Relaxed surfaces of CoAlRuSi (P4mm)

Miller indices refer to the conventional cell with roughly a = 2.9 Å, c = 5.7 Å. A slab's termination, or an adsorbate's site, needn't be the most stable one. Unless it was free, the lattice is the bulk crystal's, which may come from another functional.

A (110) slab (4 Al, 4 Co, 4 Ru and 4 Si atoms, net moment 1.1 μB), relaxed in RPBE:
16
Lattice="4.145 0 0 0 5.7548 0 0 0 20.6375" pbc="T T F"
Al 0 1.444 7.174
Ru 2.073 3.043 7.209
Si 0 4.463 7.2
Co 2.073 5.746 7.368
Al 2.073 1.496 9.248
Ru 0 3.055 9.306
Si 2.073 4.418 9.253
Co 0 0.021 9.368
Co 2.073 0.021 11.27
Ru 2.073 3.055 11.331
Al 0 1.496 11.39
Si 0 4.418 11.384
Co 0 5.746 13.269
Ru 0 3.043 13.429
Si 2.073 4.463 13.438
Al 2.073 1.444 13.464

A (110) slab with H added as an adsorbate (8 Al, 8 Co, 1 H, 8 Ru and 8 Si atoms, net moment 1.6 μB), relaxed in RPBE with the first 16 atoms held:
33
Lattice="4.145 5.7548 0 -4.145 5.7548 0 0 0 20.6375" pbc="T T F"
Al 0 1.445 5.925
Al 0 7.2 5.925
Ru -2.073 3.044 5.958
Ru 2.073 3.044 5.958
Si 0 4.463 5.95
Si 0 10.217 5.95
Co -2.073 5.746 6.119
Co 2.073 5.746 6.119
Si -2.073 4.418 8.003
Si 2.073 4.418 8.003
Al -2.073 7.251 7.998
Al 2.073 7.251 7.998
Co 0 0.02 8.118
Ru 0 3.055 8.057
Co 0 5.775 8.118
Ru 0 8.81 8.057
Co -2.075 5.781 10.027
Co 2.076 5.776 10.027
Al -0.003 1.491 10.121
Ru -2.068 3.059 10.091
Ru 2.067 3.056 10.097
Si 0.002 4.41 10.11
Al 0.003 7.249 10.131
Si 0.001 10.182 10.132
Co -0.006 0.025 12.048
Co -0.005 5.685 11.993
Ru -0.005 2.982 12.219
Si -2.064 4.468 12.202
Si 2.068 4.468 12.211
Al -2.008 7.191 12.172
Al 2.022 7.188 12.181
Ru 0.003 8.824 12.173
H 0.336 1.384 13.075
